Relaxed structures from a DFT study of a Si dangling bond (backed by two Si and one O) near the interface of SiO2 on Si0.75Ge0.25(001) strained to Si

They can include metastable forms and reference structures, such as a clean host or a free molecule. Learned potentials proposed many of the starting structures, and made any amorphous part.

A periodic cell (Ge20H5O69Si113, net moment 1 μB), relaxed in HSE06:
207
Lattice="10.8886 0 0 0 10.8886 0 0.5327 0.1803 30.2467" pbc="T T T"
O 2.842 8.159 0.18
O 8.34 2.704 0.271
Si 1.67 7.083 0.629
Si 4.324 4.096 0.663
Si 3.98 9.255 0.661
Si 7.257 1.563 0.769
Si 9.47 3.766 0.825
Si 7.561 7.421 0.765
Si 9.275 9.191 0.815
Si 1.013 0.812 1.059
Si 2.833 5.436 1.906
Si 5.671 2.761 2.036
Si 8.372 5.527 1.969
Si 0.157 8.202 2.032
Si 5.654 8.183 1.956
Si 2.898 10.83 2.048
Si 8.322 10.885 2.132
Si 0.104 2.633 2.16
Si 4.247 1.391 3.345
Si 1.535 4.073 3.348
Si 4.254 6.781 3.289
Si 7.015 4.147 3.375
Si 9.735 6.795 3.402
Si 1.536 9.503 3.427
Si 6.891 9.554 3.425
Si 9.657 1.319 3.526
Si 2.904 2.747 4.725
Si 2.926 8.137 4.724
Si 8.329 8.184 4.721
Si 8.328 2.768 4.785
Ge 0.167 5.399 4.79
Ge 5.57 5.432 4.754
Ge 0.152 10.825 4.841
Ge 5.539 10.903 4.811
Ge 1.544 1.389 6.166
Ge 6.962 1.408 6.186
Si 4.221 4.067 6.166
Si 9.676 4.058 6.197
Ge 1.57 6.806 6.169
Ge 6.973 6.835 6.154
Si 4.193 9.496 6.175
Si 9.641 9.478 6.195
Si 8.328 5.43 7.535
Si 0.143 8.152 7.537
Si 5.578 8.186 7.546
Si 2.87 10.869 7.547
Si 0.144 2.72 7.565
Si 5.575 2.75 7.558
Si 2.902 5.422 7.565
Si 8.323 10.881 7.552
Si 4.209 1.379 8.878
Si 9.66 1.365 8.923
Si 1.535 4.055 8.905
Si 6.972 4.08 8.905
Si 4.229 6.824 8.919
Si 9.676 6.794 8.886
Si 1.501 9.509 8.894
Si 6.947 9.532 8.902
Si 8.321 8.161 10.223
Si 2.904 2.73 10.276
Si 8.32 2.742 10.294
Ge 5.596 5.433 10.296
Ge 11.026 5.402 10.272
Si 2.871 8.195 10.277
Ge 5.548 10.906 10.271
Ge 11.017 10.855 10.298
Si 9.615 9.471 11.646
Ge 1.554 1.364 11.682
Ge 6.909 1.416 11.707
Si 4.235 4.064 11.693
Si 9.673 4.063 11.7
Ge 1.532 6.79 11.678
Ge 6.997 6.831 11.697
Si 4.182 9.566 11.68
Si 11.055 2.718 13.038
Si 10.951 8.105 13.007
Si 5.569 8.235 12.99
Si 8.241 10.817 12.983
Si 2.931 5.427 13.066
Si 8.352 5.428 13.091
Si 2.877 10.899 13.134
Si 5.548 2.782 13.16
Si 9.624 1.289 14.236
Si 1.434 9.432 14.312
Si 1.567 4.054 14.396
Si 4.281 6.886 14.364
Si 6.888 9.526 14.419
Si 6.988 4.137 14.493
Si 9.655 6.803 14.489
Si 4.194 1.42 14.556
Si 10.906 10.754 15.574
Si 8.387 2.649 15.676
Si 2.817 8.154 15.69
Ge 11.103 5.413 15.794
Ge 5.783 5.745 15.834
Si 8.269 8.213 15.792
Si 3.027 2.971 15.936
Ge 5.59 10.916 15.894
O 1.071 0.882 16.307
Si 10.081 3.624 16.952
Si 7.313 1.168 17.131
Si 4.214 4.602 17.066
Si 1.823 6.571 17.108
Si 3.964 9.613 17.079
Si 9.418 9.755 17.067
Si 0.809 2.015 17.432
O 2.317 2.626 17.43
Ge 6.941 7.185 17.501
O 3.036 5.604 17.632
O 8.378 10.908 17.623
H 3.031 10.539 17.775
O 5.035 3.984 18.327
H 9.635 4.005 18.304
O 6.825 2.031 18.425
O 1.103 7.209 18.418
O 10 8.96 18.377
Si 5.337 8.576 18.606
O 11.19 1.247 18.76
Si 6.331 3.417 19.093
Si 10.636 7.681 19.146
O 7.553 4.489 19.155
O 9.593 6.43 19.192
Si 8.015 6.04 19.386
O 5.915 9.877 19.443
O 4.761 7.552 19.759
Si 10.906 1.273 20.345
O 5.843 3.116 20.586
O 11.046 8.173 20.628
O 9.319 1.215 20.712
O 0.652 2.64 20.886
Si 5.621 10.437 20.938
O 4.63 0.816 21.005
O 7.75 6.349 20.971
O 0.686 10.813 20.956
O 3.245 2.999 21.19
Si 4.697 2.374 21.438
Si 4.563 7.7 21.363
O 7.023 10.92 21.544
O 1.592 4.992 21.611
Si 10.917 9.47 21.58
O 3.042 7.29 21.71
Si 8.577 0.275 21.815
Si 1.779 3.374 21.766
O 4.914 9.233 21.766
O 9.335 9.736 21.816
O 5.533 6.728 22.2
Si 7.023 6.152 22.41
Si 2.321 6.101 22.532
O 6.967 4.595 22.864
O 5.17 2.583 22.972
O 0.752 9.192 22.983
O 8.711 0.963 23.26
O 1.54 2.841 23.267
O 3.46 5.29 23.343
O 1.304 6.717 23.613
O 7.723 6.996 23.603
Si 6.173 3.539 23.81
H 1.985 3.252 24.012
Si 0.656 8.09 24.153
O 10.023 7.783 24.516
O 7.17 2.582 24.634
Si 8.05 1.231 24.698
O 5.32 4.388 24.893
Si 3.902 5.145 24.878
Si 8.578 7.273 24.949
O 7.138 10.838 25.134
O 1.411 8.636 25.447
O 2.734 4.223 25.526
O 4.026 6.59 25.566
O 9.275 1.49 25.712
O 8.699 5.887 25.787
O 7.954 8.437 25.895
O 5.437 8.82 25.971
H 2.899 10.609 25.998
Si 6.854 9.6 26.148
O 0.698 2.766 26.323
Si 2.175 9.478 26.589
Si 4.522 7.667 26.667
Si 10.109 2.297 26.822
Si 1.975 3.618 26.815
O 9.309 3.659 27.196
Si 8.917 5.231 27.249
O 3.235 8.438 27.276
O 3.006 2.648 27.584
O 1.09 10.041 27.646
O 6.873 10.258 27.635
O 5.207 4.125 27.715
O 1.565 4.861 27.753
O 5.335 6.817 27.79
O 10.314 1.244 28.035
O 10.112 6.06 27.997
O 5.246 1.462 28.105
O 7.531 5.362 28.062
Si 4.423 2.832 28.325
Si 5.952 5.426 28.355
Si 11.175 10.939 28.715
Si 6.117 0.257 28.757
Si 0.55 5.555 28.793
O 1.367 6.724 29.557
H 7.781 7.344 29.587
O 10.207 9.956 29.565
O 5.136 10.163 29.584
O 1.369 0.766 29.695
O 7.218 0.95 29.709
O 10.933 4.433 29.828
O 4.159 3.171 29.894
O 5.711 5.326 29.959

A periodic cell (Ge40H11O138Si226, charge +1), relaxed in HSE06:
415
Lattice="10.8886 10.8886 0 -10.8886 10.8886 0 0.5327 0.1803 30.2467" pbc="T T T"
O -8.08 8.158 0.171
O 2.829 8.19 0.172
O -2.539 2.693 0.259
O -2.574 13.592 0.273
Si 1.659 7.109 0.605
Si -6.913 9.219 0.64
Si 3.944 9.32 0.636
Si 4.409 15.015 0.638
Si 1.65 17.949 0.61
Si 1.283 12.149 0.71
Si -6.594 14.964 0.668
Si -3.386 18.289 0.742
Si -1.442 3.79 0.799
Si -3.41 7.362 0.776
Si -1.737 9.109 0.754
Si -3.652 12.442 0.754
Si 7.252 12.453 0.762
Si -1.442 14.647 0.846
Si -1.671 20.038 0.774
Si -9.612 11.991 1.009
Si 2.821 5.458 1.891
Si 5.617 8.214 1.926
Si 2.818 16.287 1.867
Si -2.547 5.511 1.981
Si -5.281 8.149 1.975
Si 0.101 8.213 1.972
Si 2.826 10.917 1.979
Si -5.237 13.634 2.032
Si 5.685 13.654 2.048
Si -2.558 16.414 1.957
Si 0.113 19.065 1.999
Si -7.947 10.815 2.063
Si -2.604 10.846 2.094
Si 8.305 10.862 2.106
Si 0.087 2.7 2.182
Si 0.057 13.48 2.181
Si 4.236 6.804 3.266
Si 4.217 12.29 3.317
Si 1.507 14.938 3.323
Si 4.209 17.635 3.276
Si -3.878 4.137 3.39
Si 1.55 4.106 3.367
Si -1.171 6.805 3.376
Si -9.42 9.505 3.397
Si -4.026 9.539 3.41
Si 6.873 9.549 3.411
Si 1.478 9.551 3.351
Si -6.642 12.292 3.375
Si -3.908 15.037 3.364
Si -1.194 17.679 3.39
Si -1.278 12.161 3.515
Si 9.658 12.166 3.501
Si -7.988 8.142 4.691
Si -2.582 8.177 4.714
Si 2.887 8.182 4.661
Si -8 13.641 4.744
Si 2.883 13.636 4.718
Ge -5.341 16.34 4.738
Si -2.583 19.072 4.719
Si -2.546 2.764 4.769
Ge 0.149 5.425 4.781
Ge 0.125 10.819 4.838
Ge -5.352 10.893 4.814
Ge 5.52 10.915 4.777
Si -2.587 13.647 4.759
Ge 0.15 16.286 4.759
Ge 5.552 16.319 4.752
Ge 0.143 21.715 4.856
Ge 1.559 6.839 6.139
Si 4.17 9.51 6.137
Ge 1.537 17.701 6.143
Si -1.212 4.062 6.184
Ge -3.936 6.832 6.15
Si -6.717 9.493 6.156
Si -1.268 9.473 6.188
Ge -9.358 12.28 6.177
Ge -3.941 12.301 6.184
Ge 1.521 12.275 6.154
Ge 6.955 12.29 6.16
Si -1.228 14.941 6.165
Si -6.675 14.975 6.161
Si 4.203 14.955 6.154
Ge -3.937 17.723 6.151
Si -1.27 20.364 6.192
Si -2.574 5.424 7.526
Si 2.885 5.443 7.548
Si -5.334 8.187 7.539
Si 0.125 8.154 7.532
Si 5.548 8.197 7.527
Si -8.028 10.863 7.546
Si -2.58 10.879 7.548
Si 2.856 10.87 7.532
Si 8.305 10.882 7.547
Si 5.568 13.642 7.54
Si -2.572 16.311 7.519
Si 2.886 16.32 7.547
Si 0.124 19.04 7.532
Si 0.13 2.729 7.569
Si -5.33 13.647 7.553
Si 0.124 13.613 7.552
Si 1.526 4.068 8.895
Si -1.228 6.791 8.877
Si 4.212 6.835 8.909
Si -3.96 9.532 8.894
Si 1.49 9.51 8.883
Si 6.925 9.531 8.89
Si -6.694 12.272 8.871
Si -1.245 12.259 8.914
Si 4.198 12.269 8.859
Si 9.64 12.259 8.918
Si 1.519 14.95 8.888
Si -3.926 14.969 8.897
Si 6.961 14.965 8.896
Si -1.233 17.679 8.875
Si 4.209 17.716 8.912
Si 1.487 20.394 8.888
Si -2.585 8.157 10.219
Si -2.588 19.046 10.217
Ge 0.126 5.407 10.269
Si 2.852 8.196 10.279
Ge -5.352 10.913 10.268
Ge 0.118 10.859 10.286
Ge 5.534 10.912 10.265
Si -8 13.623 10.272
Si -2.585 13.63 10.295
Si 2.891 13.621 10.263
Si 8.302 13.631 10.297
Ge -5.303 16.329 10.283
Ge 0.126 16.295 10.265
Ge 5.584 16.325 10.285
Si 2.853 19.082 10.28
Ge 0.115 21.747 10.289
Si -1.282 9.473 11.634
Si 9.603 9.472 11.634
Si -1.228 4.065 11.694
Ge -3.907 6.829 11.693
Ge 1.518 6.79 11.683
Si -6.72 9.57 11.671
Si 4.168 9.569 11.671
Ge -9.351 12.254 11.675
Ge -3.994 12.305 11.71
Ge 1.542 12.254 11.671
Ge 6.892 12.303 11.708
Si -6.661 14.957 11.681
Si -1.227 14.954 11.691
Si 4.225 14.954 11.68
Ge -3.908 17.718 11.695
Ge 1.516 17.678 11.682
Si 0.151 2.717 13.036
Si 0.049 8.111 13.008
Si -5.336 8.237 12.986
Si 5.552 8.236 12.988
Si -2.654 10.816 12.98
Si 8.232 10.816 12.98
Si 0.154 13.606 13.031
Si 0.048 19 13.008
Si -2.549 5.427 13.089
Si 2.922 5.422 13.066
Si -8.025 10.9 13.129
Si 2.864 10.9 13.128
Si -2.548 16.315 13.088
Si 2.921 16.31 13.064
Si -5.356 13.677 13.163
Si 5.531 13.675 13.16
Si -1.271 12.177 14.233
Si 9.614 12.176 14.236
Si 1.428 9.435 14.312
Si 1.426 20.325 14.312
Si 1.558 4.045 14.396
Si 4.266 6.885 14.362
Si -4.008 9.525 14.412
Si 6.878 9.525 14.414
Si 1.557 14.936 14.393
Si 4.266 17.776 14.359
Si -1.246 6.803 14.486
Si -3.909 15.024 14.493
Si 6.977 15.023 14.491
Si -1.247 17.691 14.487
Si -6.712 12.31 14.554
Si 4.177 12.308 14.552
Si 0.013 10.759 15.578
Si 10.899 10.758 15.58
Si 2.81 8.157 15.696
Si -2.507 13.535 15.676
Si 8.377 13.535 15.678
Si 2.81 19.047 15.695
Ge 0.207 5.41 15.788
Ge 5.773 5.748 15.837
Ge -5.115 5.751 15.832
Si -2.629 8.216 15.795
Si 8.257 8.214 15.795
Ge 0.207 16.299 15.789
Si 3.012 2.968 15.947
Ge -5.307 10.917 15.888
Ge 5.58 10.915 15.89
Si 3.015 13.858 15.938
O 1.061 0.893 16.307
O 1.067 11.784 16.298
Si -0.818 3.625 16.954
Si -0.813 14.512 16.954
Si 4.204 4.604 17.073
Si 1.81 6.571 17.105
Si -6.927 9.617 17.084
Si 3.96 9.616 17.086
Si -1.478 9.759 17.072
Si 9.408 9.757 17.072
Si -3.588 12.057 17.128
Si 7.298 12.055 17.131
Si 4.204 15.495 17.065
Si 1.812 17.461 17.104
Si 0.796 2.017 17.444
O 2.304 2.629 17.443
Si 0.805 12.907 17.437
O 2.312 13.52 17.436
Ge -3.957 7.187 17.503
Ge 6.931 7.187 17.504
O 3.022 5.605 17.632
O -2.52 10.912 17.622
O 8.368 10.91 17.623
O 3.023 16.494 17.629
H -7.864 10.543 17.775
H 3.025 10.551 17.767
H -1.267 4.012 18.302
O -5.868 14.877 18.337
H -1.264 14.895 18.303
O 5.023 14.874 18.324
O 1.09 7.214 18.411
O -0.9 8.966 18.384
O -4.08 12.923 18.418
O 6.809 12.919 18.422
O 1.094 18.105 18.413
O -0.899 19.852 18.382
Si -5.556 8.58 18.615
Si 5.331 8.58 18.618
O 0.288 1.245 18.77
O 0.306 12.131 18.764
O -3.346 4.487 19.149
Si -0.26 7.685 19.15
Si -4.567 14.307 19.095
Si 6.318 14.306 19.092
O -3.345 15.377 19.15
Si -0.26 18.571 19.147
O -1.304 6.435 19.195
O -1.301 17.318 19.186
Si -2.88 6.035 19.384
Si -2.878 16.926 19.383
O -4.97 9.874 19.456
O 5.918 9.877 19.455
O -6.139 7.555 19.762
O 4.757 7.555 19.77
Si 0.023 12.158 20.349
Si 0.019 1.272 20.359
O 0.162 8.175 20.629
O -5.042 14.002 20.592
O 5.829 14.008 20.584
O 0.152 19.057 20.631
O -1.564 12.091 20.714
O 9.323 12.115 20.745
O 0.671 2.635 20.889
Si 5.62 10.44 20.948
O 0.649 13.531 20.889
O -3.146 6.336 20.97
Si -5.256 10.428 20.955
O -10.208 10.806 20.967
O 0.698 10.813 20.964
O -6.245 11.698 21.026
O 4.62 11.702 21.005
O -3.136 17.232 20.969
O -7.628 13.887 21.228
O 3.237 13.894 21.21
Si -6.328 7.694 21.369
Si 4.57 7.698 21.377
Si 4.689 13.259 21.44
Si -6.175 13.256 21.457
O 1.594 4.987 21.647
Si 0.047 9.467 21.59
O -3.851 10.904 21.565
O 7.018 10.939 21.558
O 1.575 15.885 21.642
Si 0.017 20.352 21.585
O 3.052 7.281 21.734
O 3.039 18.177 21.721
Si 1.786 3.368 21.786
O -5.964 9.222 21.779
O 4.924 9.231 21.78
O -1.533 9.733 21.842
O 9.322 9.73 21.811
Si -2.296 11.157 21.828
Si 8.575 11.163 21.833
Si 1.767 14.265 21.78
O -5.363 6.707 22.196
O 5.543 6.721 22.208
Si -3.873 6.136 22.407
Si -3.858 17.029 22.409
Si 2.336 6.094 22.561
Si 2.322 16.992 22.552
O -3.919 4.582 22.876
O -3.904 15.472 22.865
O 0.783 9.182 22.988
O -5.682 13.453 22.989
O 5.175 13.454 22.972
O 0.724 20.073 23
O 1.534 2.822 23.28
O 8.72 11.82 23.294
O -2.151 11.86 23.267
O 1.521 13.724 23.277
O 3.476 5.267 23.358
O 3.46 16.167 23.351
O -3.173 6.991 23.594
O -3.152 17.864 23.606
O 1.343 6.721 23.663
O 1.338 17.623 23.658
Si -4.682 14.416 23.822
Si 6.174 14.408 23.813
H 1.997 3.214 24.023
H 1.965 14.133 24.024
Si 0.667 8.095 24.169
Si 0.65 18.983 24.18
O -0.864 7.782 24.489
O 7.168 13.449 24.644
O -0.859 18.632 24.552
Si -2.804 12.115 24.709
Si 8.041 12.094 24.722
O -3.674 13.475 24.657
Si 3.925 5.118 24.888
Si -2.306 7.269 24.928
O -5.537 15.266 24.905
O 5.313 15.253 24.895
Si 3.9 16.018 24.883
Si -2.31 18.12 24.96
O -3.73 10.836 25.127
O 7.133 10.809 25.158
O 2.773 4.176 25.541
O 1.367 8.662 25.491
O 2.724 15.108 25.538
O 1.367 19.574 25.484
O 4.028 6.563 25.582
O 4.03 17.464 25.576
O -1.583 12.331 25.745
O -2.171 5.877 25.76
O 9.251 12.348 25.766
O -2.199 16.726 25.792
O -2.934 8.425 25.886
O 7.942 8.392 25.906
O -5.452 8.827 25.924
O 5.425 8.804 26.006
H -7.991 10.634 26.002
Si -4.03 9.593 26.125
H 2.847 10.612 26.126
Si 6.856 9.563 26.164
O 0.687 2.762 26.302
O 0.742 13.58 26.392
Si -6.355 7.679 26.642
Si -8.703 9.502 26.602
Si 4.512 7.64 26.685
Si 2.138 9.448 26.667
Si -0.78 2.296 26.83
Si 1.971 3.593 26.808
Si 2.002 14.482 26.837
Si -0.75 13.125 26.866
O -1.571 3.663 27.205
Si -1.945 5.244 27.226
O -1.548 14.498 27.218
Si -1.978 16.063 27.25
O 3.215 8.389 27.299
O -7.638 8.451 27.261
O -4.035 10.246 27.617
O -7.936 13.486 27.618
O 3.091 13.563 27.594
O 6.906 10.21 27.658
O -5.733 14.982 27.729
O 5.281 15.068 27.665
O 1.162 20.971 27.724
O 1.579 4.836 27.75
O 5.334 6.783 27.802
O -5.518 6.864 27.775
O 1.075 9.961 27.778
O 1.557 15.71 27.777
O -0.741 6.071 27.959
O 5.345 12.367 27.995
O -0.798 16.909 28.006
O -0.521 1.276 28.075
O -3.31 5.411 28.062
O -0.557 12.076 28.094
O -5.688 12.321 28.118
O -3.376 16.172 28.053
Si -6.508 13.69 28.337
Si 4.547 13.745 28.259
Si 5.998 16.368 28.336
Si -4.951 16.272 28.352
Si 11.142 10.918 28.747
Si -4.783 11.128 28.742
Si 6.136 11.149 28.725
Si 0.567 5.562 28.77
Si 0.121 10.774 28.794
Si 0.532 16.416 28.798
O -0.978 9.752 29.422
O 1.39 6.726 29.526
O 10.14 9.915 29.517
O 5.095 10.223 29.55
O 1.347 17.605 29.538
H -3.177 7.308 29.594
O -5.754 10.139 29.581
H -3.146 18.213 29.559
O -3.692 11.844 29.686
O 7.216 11.839 29.705
O 0.04 4.456 29.821
O 4.398 14.043 29.846
O -9.649 11.558 29.902
O -6.795 14.025 29.915
O 0.039 15.315 29.862
O 5.752 16.281 29.943
H 2.371 13.268 29.983
O -5.188 16.164 29.957
O 0.946 11.239 30.1
